Relaxed structures: Ba3Sb on amorphous SiO2

The learned potential PET-MAD made the oxide and the electrode by melting and quenching. DFT then relaxed the atoms toward forces of 0.1 eV/Å.

A periodic stack of oxide and electrode (Ba17O68Sb5Si34), relaxed in r2SCAN:
124
Lattice="10.5 0 0 0 10.5 0 0 0 26.5536" pbc="T T T"
O 4.968 1.677 0.132
Si 9.417 7.688 0.911
O 7.956 8.388 1.053
O 3.034 0.436 1.21
Si 6.454 8.971 1.172
O 10.477 8.765 1.458
Si 5.536 1.464 1.634
O 6.298 0.033 1.72
O 9.739 6.314 1.728
O 6.226 2.849 2.21
O 5.719 7.947 2.172
O 0.912 0.524 2.302
O 1.821 6.068 2.646
Si 2.477 0.936 2.712
Si 10.494 9.797 2.673
O 4.269 1.775 2.778
O 3.986 4.467 2.88
Si 0.232 5.792 2.916
O 0.079 4.203 3.14
O 8.98 10.262 3.093
Si 4.977 3.253 3.24
O 1.918 2.302 3.52
Si 3.053 5.613 3.623
Si 5.524 7.475 3.68
O 3.047 10.312 3.798
O 4.046 6.873 3.851
O 0.62 9.131 4.02
O 9.624 2.068 4.105
Si 0.508 2.947 4.083
O 6.645 6.407 4.244
O 10.25 6.586 4.25
Si 8.807 0.714 4.4
O 5.728 8.761 4.642
O 7.236 0.91 4.748
O 5.463 3.378 4.746
O 2.438 5.148 5.024
Si 3.33 10.303 5.38
Si 0.449 9.604 5.546
O 4.546 0.883 5.643
O 0.742 3.315 5.644
O 9.587 10.489 5.667
Si 7.101 6.292 5.805
Si 10.154 6.783 5.838
Si 6.165 0.883 5.989
O 1.801 10.417 6.052
O 7.162 4.726 6.223
O 8.548 6.938 6.176
Si 5.847 3.69 6.313
Si 5.476 8.697 6.27
O 3.855 8.997 6.272
Si 1.716 4.515 6.446
O 0.29 8.213 6.39
O 0.291 5.576 6.655
O 6.066 7.232 6.708
O 6.495 2.237 6.832
O 6.387 9.963 6.787
O 4.749 4.279 7.222
Ba 9.264 3.4 7.874
Ba 8.195 8.336 8.792
Ba 2.13 9.515 8.787
Ba 4.284 5.456 9.33
Sb 5.124 8.891 10.016
Sb 7.7 4.948 10.565
Ba 5.987 1.677 10.981
Ba 0.256 5.994 11.68
Ba 10.461 1.064 11.988
Ba 7.18 7.908 12.793
Ba 3.229 9.089 12.923
Ba 2.904 3.779 13.905
Ba 8.166 3.756 14.138
Sb 1.441 0.63 15.219
Sb 5.338 8.202 15.63
Ba 4.912 1.099 15.913
Ba 1.906 7.832 16.359
Ba 8.56 9.885 16.559
Sb 7.885 2.732 17.416
Ba 5.936 5.47 17.545
Ba 0.802 2.602 17.842
O 7.762 9.887 19.112
Si 0.277 8.955 19.151
O 0.326 0.135 19.645
O 7.026 7.431 19.871
O 1.773 8.52 19.851
O 9.611 8.339 20.249
Si 8.038 8.736 20.158
Ba 7.072 1.456 20.312
O 2.709 6.122 20.412
O 4.412 8.057 20.442
O 5.26 5.541 20.464
Si 2.812 7.726 20.747
Si 5.71 7.109 20.759
O 1.044 2.287 20.867
Si 0.529 0.742 21.106
O 3.303 3.653 21.095
Si 3.804 5.185 21.158
O 7.527 9.294 21.662
Si 1.922 3.243 21.859
O 9.718 0.653 22.153
O 1.46 10.438 22.206
O 1.071 4.564 22.294
O 6.107 7.245 22.321
O 2.589 7.853 22.365
O 3.947 5.657 22.718
Si 6.908 8.506 22.945
O 2.291 2.457 23.217
Si 0.225 10.443 23.311
Si 3.171 6.859 23.519
O 10.027 6.193 23.696
Si 0.778 5.158 23.797
O 5.869 9.447 23.767
O 8.031 7.925 23.935
O 10.389 8.972 23.876
O 2.001 6.087 24.336
Si 9.565 7.629 24.328
O 0.457 1.044 24.493
Si 1.43 2.361 24.595
O 4.047 7.716 24.575
O 0.647 3.803 24.737
Si 4.827 9.083 24.973
O 3.773 10.295 25.247
O 2.483 2.093 25.784
O 9.692 7.423 25.911
Si 3.523 0.982 26.332
O 5.709 8.865 26.305
